Relaxed structures: R-3m Ba2PCl(0001) on F-43m GaAs(111)B

6 cells of Ba2PCl(0001) on 8 of GaAs(111)B, with [01-10] along [10-1]; the film is strained by −0.7% and −0.7% in the plane and +0.7% along its normal. The learned potential PET-MAD placed the film on the substrate, for up to three pairs of terminations. DFT then relaxed up to 6 Å on each side of the interface, with the rest of the substrate held and the rest of the film rigid, and the same atoms of each slab alone.

The interface (56 As, 36 Ba, 18 Cl, 56 Ga and 18 P atoms), relaxed in r2SCAN+rVV10:
184
Lattice="7.9899 0 0 0 13.8389 0 0 0 57.6" pbc="T T F"
Ga 3.992 2.481 6.781
Ga 2.153 5.671 6.777
Ga 5.836 5.673 6.782
Ga 7.987 9.4 6.781
Ga 1.841 12.592 6.782
Ga 6.148 12.59 6.777
As 7.987 0.291 6.865
As 1.741 3.31 6.862
As 6.244 3.308 6.864
As 0 6.915 6.925
As 3.992 7.21 6.865
As 2.249 10.227 6.864
As 5.736 10.229 6.862
As 3.995 13.834 6.925
Ga 0.002 0.004 9.346
Ga 1.993 3.455 9.344
Ga 5.999 3.454 9.346
Ga 3.997 6.924 9.346
Ga 2.004 10.374 9.346
Ga 5.988 10.374 9.344
Ga 3.998 -0.001 9.421
Ga 0.003 6.918 9.421
As 1.993 1.155 10.211
As 6.001 1.155 10.212
As 0.002 4.604 10.211
As 3.996 4.611 10.201
As 2.006 8.074 10.212
As 5.988 8.075 10.211
As 0.001 11.53 10.201
As 3.997 11.524 10.211
Ga 1.998 1.153 12.648
Ga 5.992 1.153 12.648
Ga 0 4.613 12.648
Ga 3.995 4.613 12.648
Ga 1.998 8.073 12.648
Ga 5.992 8.073 12.648
Ga 0 11.532 12.648
Ga 3.995 11.532 12.648
As 0 2.307 13.463
As 3.995 2.307 13.463
As 1.998 5.766 13.463
As 5.992 5.766 13.463
As 0 9.226 13.463
As 3.995 9.226 13.463
As 1.998 12.686 13.463
As 5.992 12.686 13.463
Ga 0 2.307 15.909
Ga 3.995 2.307 15.909
Ga 1.998 5.766 15.909
Ga 5.992 5.766 15.909
Ga 0 9.226 15.909
Ga 3.995 9.226 15.909
Ga 1.998 12.686 15.909
Ga 5.992 12.686 15.909
As 0 0 16.725
As 3.995 0 16.725
As 1.998 3.46 16.725
As 5.992 3.46 16.725
As 0 6.919 16.725
As 3.995 6.919 16.725
As 1.998 10.379 16.725
As 5.992 10.379 16.725
Ga 0 0 19.171
Ga 3.995 0 19.171
Ga 1.998 3.46 19.171
Ga 5.992 3.46 19.171
Ga 0 6.919 19.171
Ga 3.995 6.919 19.171
Ga 1.998 10.379 19.171
Ga 5.992 10.379 19.171
As 1.998 1.153 19.987
As 5.992 1.153 19.987
As 0 4.613 19.987
As 3.995 4.613 19.987
As 1.998 8.073 19.987
As 5.992 8.073 19.987
As 0 11.532 19.987
As 3.995 11.532 19.987
Ga 1.998 1.153 22.433
Ga 5.992 1.153 22.433
Ga 0 4.613 22.433
Ga 3.995 4.613 22.433
Ga 1.998 8.073 22.433
Ga 5.992 8.073 22.433
Ga 0 11.532 22.433
Ga 3.995 11.532 22.433
As 1.994 5.762 23.084
As 0.015 9.212 23.18
As 0 2.317 23.282
As 3.988 2.321 23.264
As 5.993 5.773 23.278
As 3.98 9.218 23.303
As 1.996 12.682 23.282
As 5.992 12.697 23.283
Ga 1.975 5.705 25.438
Ga 0.138 9.225 25.598
Ga 3.835 2.206 25.735
Ga 0.104 2.195 25.77
Ga 5.997 5.864 25.762
Ga 3.881 9.189 25.83
Ga 1.979 12.771 25.778
Ga 5.989 12.86 25.786
As 5.963 3.428 26.177
As 6.023 10.384 26.238
As 0.106 6.922 26.543
As 3.862 6.831 26.568
As 1.966 3.545 26.667
As 1.948 10.449 26.722
As 0.027 0.013 26.805
As 3.942 0.03 26.767
Ga 1.936 5.825 28.165
Ga 7.334 10.222 28.317
Cl 5.874 3.441 28.563
Cl 5.859 8.028 29.03
Cl 5.82 12.395 29.168
Ba 4.524 1.007 30.28
Ba 0.545 3.36 30.341
Ba 4.53 5.692 30.45
Ba 0.56 12.652 30.37
Ba 0.517 7.885 30.546
Ba 4.378 10.207 30.53
P 7.194 1.082 32.096
P 3.179 3.313 32.119
P 7.191 5.578 32.205
P 7.208 10.267 32.163
P 3.142 12.604 32.228
P 3.162 7.92 32.336
Ba 1.833 1.059 33.844
Ba 5.825 3.301 33.837
Ba 5.847 12.598 33.793
Ba 1.853 5.582 33.899
Ba 5.86 7.932 33.895
Ba 1.839 10.284 33.916
Cl 4.509 1.024 35.934
Cl 0.513 3.33 35.934
Cl 4.509 5.637 35.934
Cl 0.513 7.943 35.934
Cl 4.509 10.25 35.934
Cl 0.513 12.556 35.934
Ba 7.172 1.024 37.985
Ba 3.177 3.33 37.985
Ba 7.172 5.637 37.985
Ba 3.177 7.943 37.985
Ba 7.172 10.25 37.985
Ba 3.177 12.556 37.985
P 1.845 1.024 39.681
P 5.84 3.33 39.681
P 1.845 5.637 39.681
P 5.84 7.943 39.681
P 1.845 10.25 39.681
P 5.84 12.556 39.681
Ba 4.509 1.024 41.378
Ba 0.514 3.33 41.378
Ba 4.509 5.637 41.378
Ba 0.514 7.943 41.378
Ba 4.509 10.25 41.378
Ba 0.514 12.556 41.378
Cl 7.172 1.024 43.429
Cl 3.177 3.33 43.429
Cl 7.172 5.637 43.429
Cl 3.177 7.943 43.429
Cl 7.172 10.25 43.429
Cl 3.177 12.556 43.429
Ba 1.893 1.025 45.508
Ba 5.79 3.329 45.532
Ba 1.893 5.638 45.508
Ba 5.79 7.942 45.532
Ba 1.893 10.251 45.508
Ba 5.79 12.555 45.532
P 0.503 3.331 47.15
P 0.503 7.944 47.15
P 0.503 12.557 47.15
P 4.522 1.024 47.262
P 4.522 5.637 47.262
P 4.522 10.25 47.262
Ba 7.285 1.023 48.838
Ba 7.285 5.636 48.838
Ba 7.285 10.249 48.838
Ba 3.051 3.33 48.982
Ba 3.051 7.942 48.982
Ba 3.051 12.556 48.982
Cl 1.767 1.026 50.717
Cl 1.767 5.639 50.717
Cl 1.767 10.252 50.717

The strained slab of R-3m Ba2PCl(0001) alone (36 Ba, 18 Cl and 18 P atoms), relaxed in r2SCAN+rVV10:
72
Lattice="7.9899 0 0 0 13.8389 0 0 0 35.84" pbc="T T F"
Cl 5.889 3.326 6.921
Cl 5.889 7.939 6.921
Cl 5.889 12.552 6.921
Ba 4.604 1.02 8.624
Ba 4.604 5.633 8.624
Ba 4.604 10.246 8.624
Ba 0.383 3.326 8.773
Ba 0.383 7.939 8.773
Ba 0.383 12.552 8.773
P 3.141 3.326 10.352
P 3.141 7.939 10.352
P 3.141 12.552 10.352
P 7.156 1.02 10.465
P 7.156 5.633 10.465
P 7.156 10.246 10.465
Ba 1.861 1.019 12.086
Ba 5.775 3.326 12.122
Ba 1.861 5.632 12.086
Ba 5.775 7.939 12.122
Ba 1.861 10.245 12.086
Ba 5.775 12.552 12.122
Cl 4.483 1.021 14.176
Cl 0.488 3.328 14.176
Cl 4.483 5.634 14.176
Cl 0.488 7.941 14.176
Cl 4.483 10.247 14.176
Cl 0.488 12.554 14.176
Ba 7.146 1.021 16.227
Ba 3.151 3.328 16.227
Ba 7.146 5.634 16.227
Ba 3.151 7.941 16.227
Ba 7.146 10.247 16.227
Ba 3.151 12.554 16.227
P 1.82 1.021 17.923
P 5.814 3.328 17.923
P 1.82 5.634 17.923
P 5.814 7.941 17.923
P 1.82 10.247 17.923
P 5.814 12.554 17.923
Ba 4.483 1.021 19.62
Ba 0.488 3.328 19.62
Ba 4.483 5.634 19.62
Ba 0.488 7.941 19.62
Ba 4.483 10.247 19.62
Ba 0.488 12.554 19.62
Cl 7.146 1.021 21.671
Cl 3.151 3.328 21.671
Cl 7.146 5.634 21.671
Cl 3.151 7.941 21.671
Cl 7.146 10.247 21.671
Cl 3.151 12.554 21.671
Ba 1.867 1.022 23.749
Ba 1.867 5.635 23.749
Ba 1.867 10.248 23.749
Ba 5.764 3.326 23.774
Ba 5.764 7.939 23.774
Ba 5.764 12.552 23.774
P 0.478 3.329 25.391
P 0.478 7.942 25.391
P 0.478 12.555 25.391
P 4.496 1.022 25.503
P 4.496 5.635 25.503
P 4.496 10.248 25.503
Ba 7.259 1.021 27.08
Ba 7.259 5.634 27.08
Ba 7.259 10.247 27.08
Ba 3.026 3.327 27.224
Ba 3.026 7.94 27.224
Ba 3.026 12.553 27.224
Cl 1.742 1.023 28.959
Cl 1.742 5.636 28.959
Cl 1.742 10.249 28.959

The interface (56 As, 36 Ba, 18 Cl, 56 Ga and 18 P atoms), relaxed in r2SCAN+rVV10:
184
Lattice="7.9899 0 0 0 13.8389 0 0 0 60.48" pbc="T T F"
As 5.987 5.761 7.344
As 1.992 12.681 7.344
Ga 5.987 3.704 8.902
Ga 4.208 6.794 8.911
Ga 7.767 6.79 8.913
Ga 1.992 10.624 8.902
Ga 0.213 13.713 8.911
Ga 3.772 13.71 8.913
As 5.984 1.148 9.431
As 1.989 8.068 9.431
Ga 1.994 3.463 9.786
Ga 5.989 10.382 9.786
As 1.994 1.129 10.051
As 4.017 4.624 10.054
As 7.96 4.619 10.051
As 5.988 8.049 10.051
As 0.022 11.543 10.054
As 3.965 11.538 10.051
Ga 5.992 1.155 12.148
Ga 1.997 8.075 12.148
Ga 1.997 1.166 12.472
Ga 0.011 4.606 12.472
Ga 3.985 4.607 12.476
Ga 5.992 8.085 12.472
Ga 4.006 11.526 12.472
Ga 7.98 11.526 12.476
As 0 2.307 13.207
As 3.995 2.307 13.207
As 1.998 5.766 13.207
As 5.992 5.766 13.207
As 0 9.226 13.207
As 3.995 9.226 13.207
As 1.998 12.686 13.207
As 5.992 12.686 13.207
Ga 0 2.307 15.653
Ga 3.995 2.307 15.653
Ga 1.998 5.766 15.653
Ga 5.992 5.766 15.653
Ga 0 9.226 15.653
Ga 3.995 9.226 15.653
Ga 1.998 12.686 15.653
Ga 5.992 12.686 15.653
As 0 0 16.468
As 3.995 0 16.468
As 1.998 3.46 16.468
As 5.992 3.46 16.468
As 0 6.919 16.468
As 3.995 6.919 16.468
As 1.998 10.379 16.468
As 5.992 10.379 16.468
Ga 0 0 18.915
Ga 3.995 0 18.915
Ga 1.998 3.46 18.915
Ga 5.992 3.46 18.915
Ga 0 6.919 18.915
Ga 3.995 6.919 18.915
Ga 1.998 10.379 18.915
Ga 5.992 10.379 18.915
As 1.998 1.153 19.73
As 5.992 1.153 19.73
As 0 4.613 19.73
As 3.995 4.613 19.73
As 1.998 8.073 19.73
As 5.992 8.073 19.73
As 0 11.532 19.73
As 3.995 11.532 19.73
Ga 1.998 1.153 22.177
Ga 5.992 1.153 22.177
Ga 0 4.613 22.177
Ga 3.995 4.613 22.177
Ga 1.998 8.073 22.177
Ga 5.992 8.073 22.177
Ga 0 11.532 22.177
Ga 3.995 11.532 22.177
As 0 2.307 22.992
As 3.995 2.307 22.992
As 1.998 5.766 22.992
As 5.992 5.766 22.992
As 0 9.226 22.992
As 3.995 9.226 22.992
As 1.998 12.686 22.992
As 5.992 12.686 22.992
Ga 4.025 2.275 25.44
Ga 7.93 2.278 25.427
Ga 1.951 5.819 25.415
Ga 5.957 5.779 25.37
Ga 3.976 9.233 25.444
Ga 0.018 9.242 25.477
Ga 2.048 12.692 25.512
Ga 6.027 12.713 25.476
As 1.959 3.466 26.118
As 3.967 6.929 26.187
As 7.916 6.897 26.195
As 0.042 0 26.302
As 5.981 3.527 26.254
As 5.972 10.388 26.305
As 4.065 0.024 26.393
As 2.033 10.368 26.413
Ga 2.33 3.149 28.447
Ga 6.627 3.932 28.647
Ga 7.669 6.413 28.581
Ga 3.837 7.06 28.618
Ga 6.383 10.027 28.699
Ga 0.105 0.041 28.764
Ga 4.343 0.62 28.829
Ga 1.572 9.867 28.866
As 4.186 4.639 28.994
As 1.628 7.529 29.59
As 6.415 1.664 29.673
As 5.927 7.834 29.683
As 2.086 1.216 29.768
As 0.004 11.521 29.813
Cl 4.572 12.521 30.05
Cl 3.467 9.765 31.018
Cl 3.619 4.864 31.277
Ba 6.232 9.664 32.705
Ba 2.272 11.967 32.722
Ba 6.263 0.323 32.791
Ba 6.341 5.039 32.771
Ba 2.343 7.413 32.833
Ba 2.262 2.637 32.914
P 0.903 0.374 34.537
P 4.982 2.687 34.469
P 0.966 5.01 34.498
P 5.02 7.31 34.492
P 0.922 9.673 34.492
P 4.905 11.93 34.502
Ba 3.605 0.38 36.202
Ba 7.598 2.707 36.214
Ba 3.652 5.015 36.173
Ba 7.639 7.349 36.186
Ba 3.607 9.632 36.174
Ba 7.582 11.912 36.204
Cl 6.279 0.398 38.249
Cl 2.284 2.704 38.249
Cl 6.279 5.01 38.249
Cl 2.284 7.317 38.249
Cl 6.279 9.623 38.249
Cl 2.284 11.93 38.249
Ba 0.952 0.398 40.299
Ba 4.947 2.704 40.299
Ba 0.952 5.01 40.299
Ba 4.947 7.317 40.299
Ba 0.952 9.623 40.299
Ba 4.947 11.93 40.299
P 3.615 0.398 41.996
P 7.61 2.704 41.996
P 3.615 5.01 41.996
P 7.61 7.317 41.996
P 3.615 9.623 41.996
P 7.61 11.93 41.996
Ba 6.279 0.398 43.693
Ba 2.284 2.704 43.693
Ba 6.279 5.01 43.693
Ba 2.284 7.317 43.693
Ba 6.279 9.623 43.693
Ba 2.284 11.93 43.693
Cl 0.952 0.398 45.743
Cl 4.947 2.704 45.743
Cl 0.952 5.01 45.743
Cl 4.947 7.317 45.743
Cl 0.952 9.623 45.743
Cl 4.947 11.93 45.743
Ba 3.565 0.396 47.847
Ba 7.658 2.705 47.822
Ba 3.565 5.009 47.847
Ba 7.658 7.318 47.822
Ba 3.565 9.622 47.847
Ba 7.658 11.931 47.822
P 6.268 0.399 49.464
P 6.268 5.012 49.464
P 6.268 9.625 49.464
P 2.297 2.704 49.576
P 2.297 7.317 49.576
P 2.297 11.93 49.576
Ba 5.06 2.704 51.153
Ba 5.06 7.316 51.153
Ba 5.06 11.929 51.153
Ba 0.827 0.397 51.297
Ba 0.827 5.01 51.297
Ba 0.827 9.623 51.297
Cl 7.532 2.706 53.032
Cl 7.532 7.319 53.032
Cl 7.532 11.932 53.032
